Relaxed crystal structures

SrPt2P (P6222), relaxed in r2SCAN:
{"group": "P6_222", "cell": {"a": 6.07, "c": 7.464}, "sites": [["Sr", "3c", 0.5, 0, 0], ["Pt", "6i", 0.1342, 0.2684, 0], ["P", "3d", 0.5, 0, 0.5]]}

SrPt3P (P4/nmm), relaxed in r2SCAN:
{"group": "P4/nmm", "origin": 1, "cell": {"a": 5.834, "c": 5.416}, "sites": [["Sr", "2a", 0, 0, 0], ["Pt", "4e", 0.25, 0.25, 0.5], ["Pt", "2c", 0, 0.5, 0.1367], ["P", "2c", 0, 0.5, 0.724]]}

SrSnP (P4/nmm), relaxed in r2SCAN:
{"group": "P4/nmm", "origin": 2, "cell": {"a": 4.379, "c": 8.984}, "sites": [["Sr", "2c", 0.25, 0.25, 0.6669], ["Sn", "2c", 0.25, 0.25, 0.0521], ["P", "2c", 0.25, 0.25, 0.3258]]}

SrCd7P (I4mm), relaxed in r2SCAN:
{"group": "I4mm", "cell": {"a": 4.398, "c": 21.419}, "sites": [["Sr", "2a", 0, 0, 0], ["P", "2a", 0, 0, 0.5462], ["Cd", "4b", 0, 0.5, 0.1387], ["Cd", "2a", 0, 0, 0.2365], ["Cd", "2a", 0, 0, 0.7429], ["Cd", "4b", 0, 0.5, 0.3408], ["Cd", "2a", 0, 0, 0.4262]]}

SrMg7P (I4mm), relaxed in r2SCAN:
{"group": "I4mm", "cell": {"a": 4.405, "c": 21.82}, "sites": [["Sr", "2a", 0, 0, 0], ["P", "2a", 0, 0, 0.5523], ["Mg", "4b", 0, 0.5, 0.1317], ["Mg", "2a", 0, 0, 0.2345], ["Mg", "2a", 0, 0, 0.7389], ["Mg", "4b", 0, 0.5, 0.341], ["Mg", "2a", 0, 0, 0.4333]]}

SrMg7P (I4mm), relaxed in PBEsol:
{"group": "I4mm", "cell": {"a": 4.383, "c": 21.756}, "sites": [["Sr", "2a", 0, 0, 0], ["P", "2a", 0, 0, 0.5515], ["Mg", "4b", 0, 0.5, 0.1305], ["Mg", "2a", 0, 0, 0.2336], ["Mg", "2a", 0, 0, 0.7378], ["Mg", "4b", 0, 0.5, 0.3405], ["Mg", "2a", 0, 0, 0.4329]]}

SrGa7P (I4mm), relaxed in PBEsol:
{"group": "I4mm", "cell": {"a": 4.321, "c": 18.723}, "sites": [["Sr", "2a", 0, 0, 0], ["P", "2a", 0, 0, 0.5517], ["Ga", "4b", 0, 0.5, 0.1453], ["Ga", "2a", 0, 0, 0.2376], ["Ga", "2a", 0, 0, 0.7549], ["Ga", "4b", 0, 0.5, 0.3471], ["Ga", "2a", 0, 0, 0.4266]]}

SrCa8P (P-3m1), relaxed in r2SCAN:
{"group": "P-3m1", "cell": {"a": 4.089, "c": 29.294}, "sites": [["P", "1a", 0, 0, 0], ["Ca", "2d", "1/3", "2/3", 0.0505], ["Ca", "2c", 0, 0, 0.1671], ["Ca", "2d", "1/3", "2/3", 0.7237], ["Ca", "2d", "1/3", "2/3", 0.3847], ["Sr", "1b", 0, 0, 0.5]]}

SrCa8P (P-3m1), relaxed in PBEsol:
{"group": "P-3m1", "cell": {"a": 4.013, "c": 28.765}, "sites": [["P", "1a", 0, 0, 0], ["Ca", "2d", "1/3", "2/3", 0.0518], ["Ca", "2c", 0, 0, 0.1691], ["Ca", "2d", "1/3", "2/3", 0.7227], ["Ca", "2d", "1/3", "2/3", 0.385], ["Sr", "1b", 0, 0, 0.5]]}

SrMg3P (Pm-3m), relaxed in r2SCAN:
{"group": "Pm-3m", "cell": {"a": 5.165}, "sites": [["Sr", "1a", 0, 0, 0], ["P", "1b", 0.5, 0.5, 0.5], ["Mg", "3c", 0, 0.5, 0.5]]}

Sr3MgP (Pm-3m), relaxed in r2SCAN:
{"group": "Pm-3m", "cell": {"a": 5.92}, "sites": [["Mg", "1a", 0, 0, 0], ["P", "1b", 0.5, 0.5, 0.5], ["Sr", "3c", 0, 0.5, 0.5]]}

Sr2Ca6P (Fm-3m), relaxed in r2SCAN:
{"group": "Fm-3m", "cell": {"a": 11.471}, "sites": [["P", "4a", 0, 0, 0], ["Ca", "24e", 0.2508, 0, 0], ["Sr", "8c", 0.25, 0.25, 0.25]]}

SrRh2P2 (I4/mmm), relaxed in r2SCAN:
{"group": "I4/mmm", "cell": {"a": 3.933, "c": 11.933}, "sites": [["Sr", "2a", 0, 0, 0], ["Rh", "4d", 0, 0.5, 0.25], ["P", "4e", 0, 0, 0.3572]]}

SrAl7P (I4mm), relaxed in r2SCAN:
{"group": "I4mm", "cell": {"a": 4.206, "c": 18.867}, "sites": [["Sr", "2a", 0, 0, 0], ["P", "2a", 0, 0, 0.5578], ["Al", "4b", 0, 0.5, 0.1492], ["Al", "2a", 0, 0, 0.2408], ["Al", "2a", 0, 0, 0.7488], ["Al", "4b", 0, 0.5, 0.345], ["Al", "2a", 0, 0, 0.4288]]}
